Relaxed structures: amorphous Fe69Co12Nb10Cu9

A learned potential made each cell by melting and quenching, and DFT then relaxed it at 0 K.

A cell of the glass, with its volume free (Co11Cu9Fe67Nb10), relaxed in r2SCAN:
97
Lattice="10.6745 0 0 0 10.6745 0 0 0 10.6745" pbc="T T T"
Fe 0.012 10.111 0.046
Fe 6.506 7.606 0.051
Fe 5.785 3.55 0.273
Fe 8.648 3.329 0.431
Nb 2.91 3.788 0.401
Fe 4.866 5.811 0.382
Fe 4.187 8.189 0.711
Cu 2.015 8.886 1.147
Fe 1.947 1.235 1.186
Fe 0.278 3.493 1.215
Co 9.842 1.242 1.268
Cu 3.99 10.548 1.462
Fe 10.671 7.748 1.739
Nb 7.188 1.238 1.828
Fe 9.401 5.493 1.924
Co 8.005 7.62 1.894
Fe 9.028 9.713 1.934
Cu 1.292 5.617 2.049
Fe 6.194 9.429 1.976
Fe 4.447 2.186 2.118
Nb 6.968 5.127 2.056
Fe 3.377 6.632 2.336
Co 4.444 4.593 2.462
Co 5.575 7.202 2.56
Fe 0.76 10.21 2.729
Fe 2.334 3.326 2.785
Fe 8.791 3.067 2.853
Fe 0.496 1.87 3.147
Fe 3.745 9.018 3.254
Fe 1.611 7.794 3.536
Fe 6.229 3.192 3.602
Fe 9.212 0.752 3.722
Fe 0.152 4.167 3.656
Fe 5.309 0.546 3.779
Fe 2.793 0.899 3.836
Fe 7.501 9.91 3.945
Cu 10.278 6.394 4.038
Co 7.721 7.158 4.146
Nb 9.853 8.9 4.347
Fe 5.366 5.643 4.373
Fe 4.084 3.381 4.525
Fe 5.76 8.524 4.589
Nb 2.436 5.378 4.65
Nb 8.194 4.69 4.829
Co 7.443 1.819 4.993
Fe 1.669 2.728 5.135
Co 1.864 9.452 5.073
Cu 9.851 2.572 5.15
Fe 0.432 0.499 5.364
Cu 3.653 7.569 5.449
Fe 4.042 10.077 5.567
Fe 1.066 7.239 5.91
Fe 6.301 10.63 5.998
Fe 4.577 1.857 6.144
Fe 9.216 6.932 6.209
Cu 7.924 8.903 6.318
Fe 6.09 3.894 6.441
Nb 6.544 6.637 6.386
Nb 0.109 4.791 6.47
Fe 8.954 0.477 6.562
Fe 2.394 0.859 6.657
Co 10.585 9.066 6.739
Fe 4.278 5.576 6.795
Co 8.584 3.006 7.024
Fe 2.758 3.733 6.96
Fe 5.366 8.731 7.307
Fe 0.333 2.326 7.399
Fe 6.753 1.698 7.502
Co 8.223 5.245 7.614
Nb 2.69 8.955 7.556
Fe 2.124 6.364 7.835
Fe 4.611 0.363 8.035
Fe 0.64 0.121 8.292
Fe 7.081 10.141 8.32
Fe 10.118 6.584 8.419
Co 4.957 2.962 8.521
Cu 7.613 7.61 8.549
Fe 9.37 9.285 8.612
Fe 2.625 2.103 8.705
Fe 6.026 5.523 8.829
Fe 7.253 3.499 9.015
Fe 9.713 3.95 9.008
Fe 1.335 4.325 8.952
Fe 3.702 4.862 8.998
Fe 4.359 7.375 9.036
Nb 8.931 1.268 9.216
Fe 0.952 8.278 9.401
Fe 2.578 10.344 9.823
Fe 6.5 1.326 9.997
Fe 0.581 2.023 9.996
Fe 5.237 9.731 9.954
Fe 8.091 5.63 10.234
Fe 4.199 1.521 10.373
Cu 2.387 6.514 10.531
Fe 9.305 7.809 10.546
Fe 0.009 5.669 10.572
Fe 7.839 9.831 10.594

A cell of the glass, with its volume free (Co13Cu9Fe71Nb10), relaxed in r2SCAN:
103
Lattice="10.8794 0 0 0 10.8794 0 0 0 10.8794" pbc="T T T"
Fe 1.904 5.021 0.194
Fe 8.044 5.958 0.214
Co 2.887 2.734 0.374
Fe 10.693 9.404 0.378
Fe 6.371 9.673 0.456
Cu 2.49 9.164 0.71
Nb 4.5 0.414 0.838
Co 3.39 6.811 0.78
Nb 1.535 0.617 0.862
Fe 10.021 1.163 1.143
Fe 10.451 5.216 1.052
Fe 8.898 3.457 1.343
Fe 0.965 7.298 1.278
Fe 5.305 2.889 1.423
Fe 7.335 1.322 1.662
Fe 6.068 5.188 1.74
Co 9.51 7.569 1.705
Fe 4.589 8.607 1.813
Fe 0.812 3.094 1.895
Fe 3.368 4.488 1.964
Fe 6.903 7.638 2.07
Nb 8.724 9.904 2.382
Fe 3.05 2.087 2.641
Fe 8.422 5.671 2.645
Fe 0.631 9.458 2.698
Cu 1.373 5.432 2.775
Fe 6.125 10.115 2.885
Fe 4.463 6.497 3.062
Fe 2.438 7.919 3.093
Fe 3.25 10.438 3.102
Fe 5.199 1.403 3.349
Fe 1.035 0.863 3.36
Co 10.109 4.343 3.397
Nb 9.626 1.848 3.562
Fe 10.709 7.203 3.621
Nb 7.263 3.384 3.653
Nb 4.524 3.934 4.046
Cu 8.33 7.682 4.069
Co 1.381 3.282 4.205
Fe 6.507 5.902 4.208
Fe 5.707 8.154 4.288
Fe 7.317 0.845 4.375
Cu 2.688 5.798 4.705
Fe 10.134 9.702 4.742
Fe 3.07 1.624 5.13
Fe 3.561 8.426 5.14
Fe 0.356 5.428 5.191
Fe 7.365 9.563 5.169
Fe 1.922 10.215 5.158
Fe 4.848 10.649 5.171
Fe 8.59 5.223 5.261
Fe 1.245 7.847 5.463
Co 0.563 1.288 5.591
Fe 5.567 2.185 5.655
Fe 10.025 3.273 5.667
Fe 9.796 7.4 5.991
Fe 9.27 0.637 6.076
Fe 7.888 2.528 6.243
Co 6.342 4.418 6.163
Nb 4.704 6.327 6.212
Co 3.655 3.993 6.42
Cu 7.248 7.196 6.391
Fe 1.395 3.507 6.548
Fe 6.602 0.225 6.848
Fe 5.218 8.79 6.994
Fe 8.724 9.276 7.023
Fe 0.353 9.844 7.031
Co 1.962 5.834 7.1
Cu 10.141 5.22 7.289
Fe 3.275 10.39 7.28
Fe 4.052 1.817 7.442
Fe 2.699 8.111 7.496
Fe 1.456 1.185 7.689
Fe 7.913 4.454 7.892
Fe 0.325 7.507 7.914
Co 6.533 2.286 8.135
Fe 10.294 2.75 8.064
Fe 8.519 0.555 8.322
Co 5.144 4.253 8.263
Cu 8.68 6.9 8.432
Fe 6.164 6.393 8.564
Cu 5.119 0.009 8.876
Nb 2.585 3.521 8.861
Fe 3.675 6.195 8.898
Nb 7.003 9.076 8.863
Fe 0.725 5.226 9.083
Fe 9.83 9.2 9.063
Fe 1.532 9.732 9.195
Fe 10.708 0.619 9.53
Fe 2.875 0.793 9.576
Fe 4.122 8.751 9.633
Co 9.425 4.58 9.726
Fe 4.745 2.328 9.793
Fe 1.832 7.4 9.85
Fe 8.776 2.247 10.081
Co 6.714 1.083 10.279
Nb 6.804 3.879 10.322
Cu 10.269 7.004 10.25
Fe 0.339 2.911 10.424
Fe 4.418 4.72 10.614
Fe 8.591 10.666 10.693
Fe 5.672 7.067 10.83
Fe 8.237 8.285 10.836

A cell of the glass, with its volume free (Co11Cu9Fe67Nb10), relaxed in r2SCAN:
97
Lattice="10.6684 0 0 0 10.6684 0 0 0 10.6684" pbc="T T T"
Fe 8.647 4.038 0.128
Fe 3.274 9.01 0.129
Fe 4.684 6.977 0.474
Co 5.601 9.185 0.485
Nb 1.989 0.604 0.587
Fe 7.81 0.751 0.741
Nb 0.934 3.533 0.805
Fe 6.168 4.983 0.78
Fe 3.574 4.861 0.865
Fe 1.698 6.566 0.892
Fe 7.994 8.984 1.002
Fe 4.909 0.822 1.105
Fe 10.14 10.206 1.116
Fe 8.452 6.477 1.678
Cu 9.284 2.296 1.825
Fe 10.308 7.881 1.808
Co 4.987 3.322 2.091
Fe 6.301 7.442 2.121
Co 1.664 9.086 2.061
Fe 10.535 5.405 2.233
Fe 2.841 2.392 2.28
Fe 3.435 7.325 2.41
Fe 3.808 9.862 2.548
Nb 7.705 4.316 2.575
Fe 0.633 1.178 2.684
Fe 6.854 1.889 2.668
Fe 2.388 4.794 2.898
Nb 6.39 10.031 2.884
Fe 4.914 5.456 3.101
Cu 8.803 0.332 3.232
Fe 1.264 7.081 3.404
Co 10.643 3.453 3.454
Fe 8.508 8.329 3.562
Cu 4.626 1.507 3.654
Co 0.157 9.669 3.736
Fe 7.101 6.337 4.086
Fe 5.024 7.885 4.097
Fe 2.344 0.426 4.303
Fe 9.415 5.698 4.305
Fe 8.613 2.74 4.362
Cu 6.086 3.582 4.527
Cu 1.898 2.758 4.591
Fe 2.61 8.704 4.583
Fe 1.035 5.186 4.814
Fe 3.228 6.301 4.813
Fe 4.669 10.122 4.928
Fe 10.424 1.216 5.017
Fe 10.49 7.812 5.107
Nb 6.808 1.02 5.318
Fe 3.739 4.026 5.344
Co 5.464 5.916 5.588
Fe 6.713 8.839 5.56
Fe 8.959 9.855 5.57
Fe 10.369 3.429 5.959
Fe 4.27 1.693 6.121
Fe 8.337 7.273 6.12
Fe 0.841 9.968 6.086
Fe 7.964 4.847 6.21
Co 1.706 7.185 6.395
Fe 4.34 8.041 6.464
Fe 10.307 5.834 6.63
Cu 3.072 10.272 6.692
Fe 1.763 1.704 6.775
Fe 8.196 2.558 6.866
Fe 5.671 4.014 6.919
Fe 1.717 4.33 7.032
Fe 5.494 10.112 7.269
Fe 7.898 0.167 7.446
Fe 3.605 5.862 7.466
Fe 10.157 1.086 7.575
Fe 6.313 6.456 7.636
Nb 10.224 8.525 7.709
Fe 5.968 1.852 7.954
Fe 3.732 3.14 8.031
Fe 2.511 8.514 8.214
Fe 7.534 8.588 8.153
Fe 8.826 6.228 8.384
Nb 10.121 3.834 8.59
Fe 0.896 6.462 8.598
Cu 7.32 4.265 8.7
Fe 1.169 10.537 8.799
Fe 4.974 8.214 8.894
Nb 3.923 0.429 9.088
Fe 1.619 2.284 9.091
Co 8.221 1.883 9.19
Fe 4.914 5.05 9.344
Fe 2.172 4.612 9.455
Cu 9.14 10.223 9.507
Cu 6.549 10.574 9.514
Co 3.009 6.769 9.667
Nb 7.079 6.805 10.108
Co 9.399 7.912 10.13
Co 0.972 8.562 10.249
Fe 10.264 1.606 10.303
Nb 6.19 2.629 10.516
Fe 3.553 2.692 10.504
Fe 10.26 5.803 10.537

A cell of the glass, with its volume free (Co13Cu9Fe71Nb10), relaxed in r2SCAN:
103
Lattice="10.8685 0 0 0 10.8685 0 0 0 10.8685" pbc="T T T"
Fe 4.662 7.053 0.122
Co 3.66 1.363 0.212
Fe 2.116 7.968 0.209
Fe 9.013 2.675 0.322
Co 10.296 8.228 0.27
Fe 9.693 0.051 0.472
Nb 4.832 4.337 0.474
Fe 0.615 5.966 0.532
Fe 7.75 7.209 0.583
Fe 6.314 2.261 0.889
Co 2.231 3.866 1.083
Fe 7.584 4.732 1.201
Fe 7.481 0.284 1.438
Nb 0.553 1.624 1.369
Fe 2.969 6.159 1.544
Cu 6.193 8.881 1.486
Fe 10.251 4.079 1.717
Fe 4.977 0.074 1.89
Fe 8.807 9.018 1.86
Fe 9.742 6.589 2.046
Fe 2.536 10.857 1.964
Cu 3.716 8.532 2.057
Fe 0.337 9.709 2.101
Co 4.171 2.298 2.222
Fe 1.182 7.526 2.534
Nb 5.613 6.401 2.557
Fe 8.196 2.499 2.66
Fe 6.022 3.76 2.908
Fe 9.378 0.364 3.007
Fe 3.648 4.498 3.016
Fe 1.991 2.607 3.219
Nb 1.034 5.068 3.347
Fe 7.868 7.305 3.332
Fe 8.507 4.769 3.423
Fe 6.154 1.246 3.65
Fe 7.407 9.798 3.702
Fe 3.386 6.905 3.934
Fe 10.334 2.913 3.998
Fe 10.126 8.693 4.033
Cu 2.148 9.259 3.977
Fe 3.401 0.766 4.08
Nb 4.807 9.643 4.24
Nb 0.63 0.553 4.409
Cu 4.156 2.861 4.705
Co 5.104 5.09 4.86
Fe 1.083 6.994 4.935
Fe 8.388 1.465 5.024
Fe 9.675 6.227 4.955
Fe 5.852 7.605 4.975
Fe 6.603 3.17 5.158
Fe 7.276 5.737 5.296
Fe 2.74 5.012 5.413
Fe 1.649 2.766 5.63
Cu 8.161 8.173 5.596
Fe 8.791 3.91 5.847
Fe 9.543 10.245 5.808
Fe 7.054 10.566 5.915
Fe 3.238 8.069 5.996
Fe 2.973 10.64 6.221
Fe 5.118 1.082 6.288
Fe 0.225 4.751 6.348
Nb 0.895 9.099 6.316
Co 10.204 2.157 6.47
Fe 4.538 6.229 6.762
Fe 4.693 3.566 6.956
Fe 10.156 7.423 7.02
Nb 5.1 9.176 7.092
Fe 0.873 0.625 7.273
Co 3.064 1.97 7.313
Fe 7.211 2.241 7.339
Fe 1.764 6.687 7.297
Cu 6.798 7.065 7.419
Fe 6.709 4.578 7.461
Fe 8.827 5.605 7.611
Fe 8.888 0.636 7.669
Co 2.603 4.628 7.683
Cu 8.042 9.133 7.753
Co 0.952 3.033 8.045
Fe 6.497 0.091 8.272
Fe 9.333 3.398 8.493
Fe 2.398 9.461 8.492
Fe 4.107 0.302 8.682
Fe 0.151 5.439 8.747
Fe 3.628 7.43 8.822
Co 4.691 5.141 8.911
Nb 10.318 9.82 8.872
Fe 5.394 2.332 9.118
Cu 8.89 7.426 9.244
Fe 0.748 7.701 9.176
Fe 1.93 1.062 9.383
Fe 10.474 1.472 9.497
Cu 3.069 3.206 9.568
Nb 6.086 8.495 9.57
Co 7.22 3.696 9.732
Fe 6.774 5.939 9.732
Fe 7.849 1.267 9.805
Fe 2.498 5.577 9.984
Fe 0.506 3.586 10.338
Co 8.062 9.64 10.346
Fe 9.271 5.229 10.444
Co 5.817 0.066 10.527
Fe 3.814 9.643 10.663
Fe 1.216 10.221 10.786
